Relaxed structures: R-3m PtCoO2(0001) on P63/mmc Hf3Al3C5(0001)

4 cells of PtCoO2(0001) on 3 of Hf3Al3C5(0001), with [11-20] along [1-100]; the film is strained by +1.9% and +1.9% in the plane and −0.5% along its normal. The learned potential PET-MAD placed the film on the substrate, for up to three pairs of terminations. DFT then relaxed up to 6 Å on each side of the interface, with the rest of the substrate held and the rest of the film rigid, and the same atoms of each slab alone.

The interface (9 Al, 15 C, 8 Co, 9 Hf, 16 O and 8 Pt atoms), relaxed in r2SCAN+rVV10:
65
Lattice="0 5.737 0 -4.9684 -2.8685 0 0 0 38.4" pbc="T T F"
Al -3.315 -0.002 7.19
Al -1.659 2.866 7.19
Al -0.003 5.735 7.19
C -1.659 0.953 7.411
C -3.315 3.822 7.411
C -0.003 3.822 7.411
Al -3.311 -1.911 9.37
Al -4.967 0.957 9.37
Al -1.655 0.957 9.37
C -3.312 0.001 10.28
C 0 0.001 10.28
C -1.656 2.869 10.28
Hf -1.657 -0.957 11.663
Hf -3.313 1.912 11.663
Hf -0.001 1.911 11.663
C -3.312 -1.912 12.959
C -1.656 0.956 12.959
C 0 3.825 12.959
Hf -3.311 0.002 14.312
Hf -4.965 2.866 14.313
Hf -1.657 2.866 14.313
C -1.657 -0.956 15.629
C -3.314 1.915 15.625
C 0 1.913 15.629
Hf -3.31 -1.9 16.958
Hf -1.644 0.949 16.965
Hf -0.007 3.818 16.962
C -4.968 -2.869 18.287
C -3.315 0.007 18.272
C -1.66 2.869 18.287
Al -3.312 1.912 19.165
Al -4.955 -0.962 19.343
Al -1.667 -0.958 19.344
Pt -3.309 -0.984 21.342
Pt -0.841 0.46 21.341
Pt -0.83 3.317 21.343
Pt -3.325 1.895 21.47
O -3.32 -0.967 23.608
O -0.834 0.464 23.606
O -3.321 1.902 23.64
O -0.839 3.336 23.606
Co -2.495 0.465 24.543
Co -0.008 1.9 24.532
Co -2.491 3.334 24.543
Co -0.009 4.771 24.542
O -4.152 0.464 25.494
O -1.66 1.899 25.494
O -4.149 3.339 25.495
O -1.665 4.77 25.49
Pt -4.15 0.466 27.488
Pt -1.666 1.9 27.488
Pt -4.15 3.334 27.488
Pt -1.666 4.769 27.488
O -4.152 0.464 29.46
O -1.668 1.899 29.46
O -4.152 3.333 29.46
O -1.668 4.767 29.46
Co -3.324 -0.97 30.435
Co -0.839 0.465 30.435
Co -3.324 1.899 30.435
Co -0.839 3.333 30.435
O -2.496 0.464 31.284
O -0.012 1.899 31.284
O -2.496 3.333 31.284
O -0.012 4.767 31.284

The strained slab of R-3m PtCoO2(0001) alone (8 Co, 16 O and 8 Pt atoms), relaxed in r2SCAN+rVV10:
32
Lattice="0 5.737 0 -4.9684 -2.8685 0 0 0 23.04" pbc="T T F"
Pt -3.324 -0.972 6.676
Pt -0.84 0.462 6.676
Pt -3.324 1.897 6.676
Pt -0.84 3.331 6.676
O -3.322 -0.969 8.7
O -0.838 0.466 8.7
O -3.322 1.9 8.7
O -0.838 3.334 8.701
Co -2.494 0.466 9.643
Co -0.01 1.899 9.643
Co -2.494 3.334 9.643
Co -0.01 4.768 9.643
O -4.15 0.466 10.593
O -1.666 1.9 10.593
O -4.15 3.334 10.593
O -1.666 4.768 10.593
Pt -4.151 0.466 12.594
Pt -1.667 1.9 12.594
Pt -4.151 3.335 12.594
Pt -1.667 4.769 12.594
O -4.153 0.465 14.565
O -1.669 1.899 14.565
O -4.153 3.333 14.565
O -1.669 4.768 14.565
Co -3.325 -0.969 15.54
Co -0.841 0.465 15.54
Co -3.325 1.899 15.54
Co -0.841 3.333 15.54
O -2.497 0.465 16.389
O -0.013 1.899 16.389
O -2.497 3.333 16.389
O -0.013 4.768 16.389

The interface (9 Al, 15 C, 8 Co, 9 Hf, 16 O and 8 Pt atoms), relaxed in r2SCAN+rVV10:
65
Lattice="0 5.737 0 -4.9684 -2.8685 0 0 0 38.4" pbc="T T F"
Al -3.315 -0.002 7.426
Al -1.659 2.866 7.426
Al -0.003 5.735 7.426
C -1.659 0.953 7.647
C -3.315 3.822 7.647
C -0.003 3.822 7.647
Al -3.311 -1.911 9.606
Al -4.967 0.957 9.606
Al -1.655 0.957 9.606
C -3.312 0.001 10.516
C 0 0.001 10.516
C -1.656 2.869 10.516
Hf -1.657 -0.957 11.899
Hf -3.313 1.912 11.899
Hf -0.001 1.911 11.899
C -3.312 -1.912 13.195
C -1.656 0.956 13.195
C 0 3.825 13.195
Hf -3.31 -0.004 14.536
Hf -0.001 0.002 14.537
Hf -1.653 2.869 14.534
C -4.965 -0.96 15.884
C -1.657 -0.955 15.884
C -3.31 1.912 15.89
Hf -4.966 0.957 17.163
Hf -1.664 0.969 17.183
Hf -3.304 3.811 17.183
C -3.328 0.003 18.586
C -1.63 2.88 18.594
C -0.002 5.717 18.594
Al -4.947 -0.994 19.409
Al -1.676 -0.913 19.415
Al -3.363 1.872 19.555
O -4.739 -1.632 21.126
O -2.158 -0.373 21.125
O -4.637 1.151 21.094
O -2.371 2.47 21.121
Co -3.877 -0.294 22.134
Co -1.417 1.122 22.133
Co -1.395 3.977 22.137
Co -3.909 2.562 22.171
O -3.057 -1.742 23.074
O -0.592 -0.308 23.079
O -3.059 1.123 23.083
O -0.577 2.559 23.066
Pt -3.058 -1.743 25.073
Pt -0.588 -0.311 25.076
Pt -3.062 1.126 25.077
Pt -0.575 2.557 25.071
O -3.063 -1.744 27.061
O -0.579 -0.31 27.061
O -3.063 1.124 27.061
O -0.579 2.559 27.061
Co -4.72 -1.744 28.004
Co -2.236 -0.31 28.004
Co -4.72 1.124 28.004
Co -2.236 2.558 28.004
O -3.892 -0.31 28.922
O -1.408 1.124 28.922
O -3.892 2.558 28.922
O -1.408 3.993 28.922
Pt -3.89 -0.294 30.997
Pt -1.406 1.141 30.997
Pt -3.89 2.575 30.997
Pt -1.406 4.009 30.997

The strained slab of R-3m PtCoO2(0001) alone (8 Co, 16 O and 8 Pt atoms), relaxed in r2SCAN+rVV10:
32
Lattice="0 5.737 0 -4.9684 -2.8685 0 0 0 23.04" pbc="T T F"
O -4.712 -1.744 6.635
O -2.228 -0.309 6.635
O -4.713 1.125 6.635
O -2.228 2.559 6.635
Co -3.885 -0.31 7.497
Co -1.4 1.124 7.498
Co -3.885 2.558 7.497
Co -1.401 3.993 7.497
O -3.057 -1.744 8.475
O -0.572 -0.31 8.476
O -3.056 1.125 8.475
O -0.572 2.559 8.476
Pt -3.056 -1.743 10.453
Pt -0.572 -0.309 10.453
Pt -3.056 1.125 10.453
Pt -0.572 2.559 10.453
O -3.057 -1.743 12.453
O -0.573 -0.309 12.453
O -3.057 1.125 12.453
O -0.573 2.56 12.453
Co -4.713 -1.743 13.396
Co -2.229 -0.309 13.396
Co -4.713 1.125 13.396
Co -2.229 2.559 13.396
O -3.886 -0.309 14.314
O -1.401 1.125 14.314
O -3.886 2.559 14.314
O -1.401 3.993 14.314
Pt -3.884 -0.293 16.389
Pt -1.399 1.142 16.389
Pt -3.884 2.576 16.389
Pt -1.399 4.01 16.389

The interface (9 Al, 15 C, 8 Co, 9 Hf, 16 O and 8 Pt atoms), relaxed in r2SCAN+rVV10:
65
Lattice="0 5.737 0 -4.9684 -2.8685 0 0 0 38.4" pbc="T T F"
Al -4.964 -0.955 7.43
Al -3.308 1.913 7.43
Al -1.652 4.782 7.43
C -3.307 -0.001 7.966
C -4.963 2.868 7.966
C -1.651 2.868 7.966
Hf -3.313 -1.913 9.64
Hf -1.657 0.956 9.64
Hf -0.001 3.824 9.64
C -3.313 1.911 10.838
C -0.001 1.911 10.838
C -1.657 4.779 10.838
Hf -3.312 0 12.204
Hf 0 0 12.204
Hf -1.656 2.869 12.204
C -3.312 -1.912 13.56
C -1.656 0.956 13.56
C 0 3.825 13.56
Hf -1.656 -0.956 14.808
Hf -3.312 1.912 14.8
Hf 0 1.912 14.8
C -3.297 -0.009 16.288
C -0.014 -0.008 16.289
C -1.657 2.884 16.289
Al -4.938 0.938 17.075
Al -1.656 0.99 17.077
Al -3.342 3.807 17.076
C -4.929 0.932 19.043
C -3.354 -1.936 19.053
Al -3.263 -0.03 19.142
C -1.657 1.002 19.055
Al -1.657 2.934 19.137
Al -0.057 5.703 19.137
Pt -1.689 -0.935 21.245
Pt -4.379 0.612 21.19
Pt -1.641 1.67 21.194
Pt -3.922 3.457 21.193
O -4.151 0.488 23.234
O -1.656 1.91 23.236
O -4.135 3.347 23.235
O -1.66 -0.953 23.293
Co -3.317 -0.953 24.198
Co -0.828 0.482 24.198
Co -3.314 1.915 24.186
Co -0.829 3.348 24.199
O -2.488 0.484 25.139
O -4.966 1.914 25.139
O -0.002 1.914 25.137
O -2.489 3.347 25.139
Pt -2.488 0.481 27.14
Pt -0.004 1.915 27.14
Pt -2.488 3.35 27.14
Pt -0.004 4.784 27.14
O -2.49 0.48 29.111
O -0.006 1.914 29.111
O -2.49 3.348 29.111
O -0.006 4.782 29.111
Co -4.146 -2.389 30.087
Co -1.661 -0.955 30.087
Co -4.146 0.48 30.087
Co -1.661 1.914 30.087
O -3.318 -0.955 30.936
O -0.834 0.48 30.936
O -3.318 1.914 30.936
O -0.834 3.348 30.936
